Relaxed structures: amorphous Ta50Ti30Nb20 oxide

A learned potential made each cell by melting and quenching, and DFT then relaxed it at 0 K.

A cell of the glass, with its volume free (Nb6O68Ta14Ti9), relaxed in r2SCAN+rVV10:
97
Lattice="10.8978 0 0 0 10.8978 0 0 0 10.8978" pbc="T T T"
O 3.854 1.543 0.097
O 4.896 4.017 0.269
Ta 5.162 6.101 0.388
O 6.913 5.116 0.638
O 0.929 10.419 0.551
Ti 7.856 0.471 0.804
Nb 3.026 3.464 0.768
Ti 2.629 0.195 0.971
O 8.207 9.535 1.033
O 5.981 10.489 1.02
Nb 0.199 8.357 1.072
O 7.353 2.411 1.245
O 3.396 5.675 1.212
Ti 8.511 5.834 1.385
O 2.135 1.92 1.706
O 4.869 7.684 1.663
Ta 6.701 8.701 1.731
O 1.411 4.127 1.879
O 10.573 6.65 1.914
O 1.945 8.273 2.073
O 9.374 4.383 2.195
O 7.742 7.14 2.329
O 8.79 0.827 2.495
O 10.272 9.352 2.467
O 3.248 10.54 2.571
O 3.916 3.195 2.738
Nb 3.182 7.115 2.761
Ta 0.131 5.055 2.952
Ti 7.871 2.509 3.138
O 6.738 4.026 3.196
O 0.426 1.543 3.459
O 4.75 5.901 3.511
O 6.636 9.422 3.5
O 1.92 6.004 3.606
Ta 10.298 10.885 3.614
Ta 2.108 2.54 3.653
O 6.609 1.543 4.005
Nb 5.079 4.228 3.985
Ti 2.765 10.042 4.237
O 0.988 9.998 4.322
O 3.41 8.198 4.411
O 9.069 2.907 4.462
O 0.871 3.872 4.46
O 10.11 5.851 4.494
Ti 6.272 10.768 4.687
O 2.634 1.14 4.788
O 3.294 3.674 4.981
O 4.564 10.56 5.05
O 9.29 10.833 5.159
Ti 2.218 5.076 5.593
O 5.886 4.427 5.8
O 9.538 8.338 5.893
O 3.68 6.054 5.996
O 1.25 6.935 5.95
Ti 9.42 3.25 6.195
Ta 10.332 6.698 6.161
O 6.993 10.534 6.349
O 5.084 1.779 6.353
O 2.741 9.742 6.41
Ta 3.384 7.835 6.587
Nb 3.528 0.625 6.752
Nb 8.665 9.832 6.829
O 9.374 5.027 6.87
O 10.753 2.465 7.021
O 7.92 2.567 7.004
Ta 6.14 3.1 7.051
O 1.681 4.502 7.194
O 5.104 8.003 7.308
O 2.422 1.911 7.411
O 7.863 8.573 7.962
O 9.616 10.762 8.082
O 10.435 6.865 8.211
O 2.5 7.476 8.161
O 4.291 0.263 8.378
Ta 1.128 3.086 8.419
O 7.439 6.137 8.491
O 1.072 9.677 8.67
O 5.658 3.496 8.784
Ta 6.335 7.73 8.828
Ta 9.154 5.391 8.991
O 10.677 4.206 9.134
Ti 0.942 7.914 9.061
O 5.988 9.522 9.389
O 0.781 1.484 9.497
O 4.828 6.439 9.529
O 8.185 3.816 9.665
Ta 10.759 10.774 9.723
O 2.303 3.641 9.997
O 6.564 1.338 10.103
Ta 5.012 0.03 10.179
O 10.233 8.839 10.344
Ta 6.632 3.243 10.526
O 9.207 0.657 10.581
O 9.239 6.248 10.647
O 1.401 7.427 10.695
O 6.597 7.562 10.84
O 3.552 9.908 10.805

A cell of the glass, with its volume free (Nb6O68Ta14Ti9), relaxed in r2SCAN+rVV10:
97
Lattice="11.2634 0 0 0 11.2634 0 0 0 11.2634" pbc="T T T"
Ti 6.885 0.174 0.234
Ti 1.25 1.549 0.42
O 4.556 3.431 0.428
O 0.675 5.241 0.463
O 3.944 7.701 0.504
Ta 0.296 9.78 0.645
O 10.793 0.446 0.726
O 8.166 5.022 0.652
Ta 10.122 4.575 0.775
Ta 5.816 8.207 0.78
O 11.203 2.803 1.124
O 6.484 9.99 1.138
O 8.091 1.164 1.188
O 7.74 7.679 1.241
O 10.16 8.927 1.531
O 2.269 1.259 1.822
Ta 9.763 1.598 1.9
Nb 5.013 3.552 2.24
O 9.221 3.466 2.272
O 6.166 4.944 2.335
O 1.271 10.172 2.275
O 9.802 5.991 2.364
Ti 9.111 7.737 2.484
O 5.342 8.151 2.619
Ti 8.015 5.038 2.75
O 4.349 10.732 2.866
O 5.882 2.116 3.063
Ta 2.591 0.01 3.373
O 10.123 0.588 3.368
O 3.673 4.05 3.423
O 7.889 6.675 3.735
O 9.304 9.013 3.906
Nb 5.048 9.28 4.066
O 3.157 1.585 4.254
O 7.861 4.291 4.4
Ti 10.764 10.288 4.389
O 3.118 9.59 4.558
O 6.799 9.785 4.602
Ti 6.026 1.38 4.838
O 1.174 11.099 4.847
O 4.864 7.692 5.048
O 0.42 8.7 4.999
Ta 3.25 3.352 5.213
O 1.412 3.514 5.336
O 5.014 0.042 5.6
Ta 7.916 5.854 5.586
Ti 8.299 9.347 5.569
O 7.595 1.239 5.655
O 9.708 10.632 5.775
O 5.094 2.503 5.921
O 10.554 1.871 5.987
O 8.412 7.646 6.042
O 3.709 5.029 6.059
Ta 1.849 9.239 6.051
O 6.273 5.809 6.414
O 9.334 5.186 6.613
Ta 4.489 6.67 6.639
O 2.785 7.705 6.607
Ti 9.043 1.367 6.86
O 2.83 2.207 6.878
Nb 0.821 2.411 6.909
O 2.964 10.745 7.071
Ta 4.353 0.914 7.273
O 5.551 8.447 7.349
O 8.045 9.732 7.5
O 0.816 9.595 7.661
O 8.822 2.872 7.841
O 0.25 3.721 7.998
O 5.75 11.181 8.14
O 0.923 1.01 8.213
O 9.596 0.368 8.286
Ta 9.704 4.517 8.396
Nb 6.4 9.446 8.544
O 4.895 2.543 8.589
O 4.558 6.537 8.55
O 10.906 6.09 8.8
Ta 1.844 10.725 8.837
O 3.465 0.602 9.111
O 8.136 5.458 9.07
Ti 9.171 10.119 9.116
O 2.872 9.056 9.275
O 7.991 8.281 9.6
O 2.317 6.248 9.803
Nb 3.676 7.544 9.905
O 7.702 10.826 10.011
O 10.577 9.754 10.131
Nb 4.165 2.17 10.207
O 5.43 8.959 10.16
O 9.93 3.909 10.291
Ta 0.53 6.546 10.4
O 2.283 2.47 10.521
Ta 8.002 6.582 10.551
O 1.565 11.045 10.77
O 6.136 6.606 10.95
O 5.311 0.967 11.091
O 9.903 6.606 11.123
O 1.09 8.19 11.224

A cell of the glass, with its volume free (Nb6O68Ta14Ti9), relaxed in r2SCAN+rVV10:
97
Lattice="10.8655 0 0 0 10.8655 0 0 0 10.8655" pbc="T T T"
O 9.431 0.947 0.13
Nb 8.867 9.014 0.176
Ta 2.065 2.8 0.288
O 6.67 2.24 0.517
O 9.003 7.278 0.632
O 10.222 4.783 0.889
O 4.524 0.471 1.031
O 2.459 9.896 1.04
O 2.193 4.672 1.134
O 10.625 9.578 1.144
O 1.038 7 1.322
O 0.541 2.156 1.382
Ta 5.106 2.343 1.393
O 7.597 4.946 1.55
O 5.434 6.749 1.496
Ti 10.282 0.629 1.684
O 4.827 4.398 1.94
Ta 3.53 6.008 1.85
O 8.236 9.605 1.943
Ta 1.256 8.684 2.037
Ti 4.241 9.717 2.011
O 2.858 2.292 2.252
Ta 0.485 5.207 2.303
O 3.245 7.979 2.266
O 5.73 9.119 2.737
O 0.908 0.223 2.906
Ta 6.408 5.469 2.869
O 9.194 1.164 2.992
O 5.455 1.863 3.292
O 2.239 5.744 3.312
O 10.322 6.324 3.329
O 7.365 7.012 3.308
Ta 1.391 1.961 3.434
O 0.528 3.671 3.461
Ta 7.42 8.919 3.498
O 3.743 10.521 3.612
O 4.552 6.076 3.812
O 0.743 8.593 3.781
O 6.938 4.265 4.181
Nb 4.365 1.086 4.627
O 9.051 8.55 4.638
O 7.449 10.46 4.704
Ti 8.88 0.947 4.805
O 2.714 1.904 4.848
Ti 10.565 7.351 4.863
O 10.748 1.347 5.173
Ta 3.036 6.036 5.165
O 8.09 2.327 5.522
O 1.361 6.801 5.508
O 6.519 8.272 5.469
O 9.451 6.025 5.581
Ti 6.906 3.72 5.888
O 5.426 2.609 5.993
O 2.75 4.443 5.988
O 4.645 0.261 6.313
O 5.909 5.407 6.348
Ta 8.19 9.004 6.423
O 9.217 10.66 6.431
O 3.768 7.13 6.636
Ti 5.949 7.076 6.795
O 10.035 8.161 6.897
Ti 10.759 0.896 7.014
O 1.235 2.122 7.264
O 8.094 4.294 7.291
O 0.198 4.683 7.384
Nb 9.356 5.592 7.371
O 7.745 7.231 7.363
O 0.863 10.285 7.437
Ta 5.019 1.617 7.668
O 6.937 9.753 7.71
Nb 1.826 3.787 7.751
O 3.618 2.663 8.071
Ti 0.335 8.75 8.21
O 1.273 7.157 8.287
O 9.514 1.522 8.35
O 6.677 1.953 8.505
O 3.098 5.209 8.457
Ta 3.12 7.007 8.594
O 5.127 7.58 8.605
O 4.701 0.138 9.016
O 9.442 6.116 9.22
O 2.551 9.044 9.19
Ti 6.235 9.846 9.377
O 9.975 9.15 9.491
O 1.343 3.58 9.616
Nb 8.277 1.785 9.7
O 8.607 3.587 10.025
O 6.78 5.753 10.113
O 2.119 1.035 10.186
O 7.142 8.351 10.213
Nb 3.223 10.425 10.21
O 7.498 10.744 10.18
Ta 5.623 7.14 10.506
O 3.667 6.629 10.586
O 3.925 2.874 10.822
Ta 8.649 5.331 10.78
O 4.85 9.118 10.8

A cell of the glass, with its volume free (Nb6O73Ta16Ti9), relaxed in r2SCAN+rVV10:
104
Lattice="11.1319 0 0 0 11.1319 0 0 0 11.1319" pbc="T T T"
O 0.554 3.478 0.141
Ti 9.793 2.901 0.186
O 0.178 7.526 0.173
Ta 5.749 7.643 0.326
O 10.29 1.137 0.413
O 7.016 9.081 0.371
O 3.2 3.79 0.553
O 4.291 6.266 0.607
O 7.012 6.156 0.848
O 2.443 9.36 0.807
Ta 0.499 9.205 1.011
O 9.763 9.675 0.978
O 2.268 1.117 1.347
O 5.362 2.201 1.39
O 7.307 0.547 1.731
Ta 8.023 9.994 1.733
O 0.082 5.514 1.807
O 9.479 3.275 1.917
O 5.137 8.048 2.093
O 0.42 8.027 2.642
O 0.795 10.366 2.68
O 4.543 0.122 2.775
Ta 2.714 0.016 2.994
O 7.21 8.956 3.014
Ti 6.063 1.395 3.125
O 7.06 2.956 3.231
Ti 11.08 6.342 3.362
Ti 8.745 3.456 3.519
O 9.237 10.33 3.488
O 6.926 6.181 3.752
Ta 5.88 7.772 3.811
O 9.599 7.531 3.927
Ti 10.769 9.303 3.922
O 9.698 5.117 3.962
O 1.585 5.969 4.066
O 2.506 1.317 4.24
O 9.58 2.075 4.311
O 4.278 6.752 4.271
O 7.12 0.446 4.403
O 2.844 9.691 4.386
O 4.988 2.012 4.612
Ta 8.448 6.324 4.947
Ta 8.886 0.478 5.014
O 5.359 9.202 5.145
Ta 2.937 5.954 5.319
O 10.773 10.881 5.272
O 7.437 7.993 5.361
O 3.416 4.141 5.474
O 0.189 8.508 5.466
O 7.965 4.362 5.601
Nb 3.572 2.245 5.737
Ta 3.56 9.421 6.097
O 3.345 7.505 6.547
O 3.9 0.14 6.608
O 1.729 2.086 6.613
O 9.288 6.488 6.637
O 8.463 10.349 6.556
O 8.628 1.695 6.657
O 1.477 5.847 6.684
Ta 6.816 9.276 6.672
O 5.825 6.261 6.845
Ta 0.086 9.856 6.881
O 10.396 3.675 7.087
O 1.897 9.737 7.087
Ta 8.521 3.671 7.248
O 6.265 0.025 7.452
O 4.394 2.39 7.482
O 5.071 8.956 7.593
O 10.992 0.408 7.848
Nb 0.633 2.637 7.975
O 7.606 8.214 7.973
Ti 5.086 7.033 8.104
Ti 7.757 0.87 8.162
O 10.328 8.753 8.17
O 7.275 2.646 8.366
Nb 9.267 7.192 8.438
Ta 4.595 0.771 8.454
O 8.192 5.104 8.511
Nb 1.775 6.184 8.467
O 1.612 4.012 8.628
O 3.704 5.775 8.72
O 10.992 6.171 9.012
O 2.047 7.963 9.044
O 3.336 10.742 9.214
O 10.013 2.336 9.311
O 8.757 11.042 9.39
O 1.265 1.513 9.601
O 6.149 0.825 9.727
O 6.131 6.607 9.682
Ta 10.539 0.396 9.814
O 3.973 2.003 10.037
O 8.625 6.973 10.128
Ti 2.826 9.251 10.126
O 5.637 4.243 10.319
O 4.469 8.515 10.289
O 0.623 10.107 10.339
Ta 7.535 5.23 10.44
O 1.935 5.664 10.502
Ti 3.856 5.106 10.591
O 9.516 4.823 10.841
Nb 5.95 2.404 10.865
O 7.74 3.193 10.997
Ta 2.204 2.328 11.099
Nb 0.138 5.645 11.078
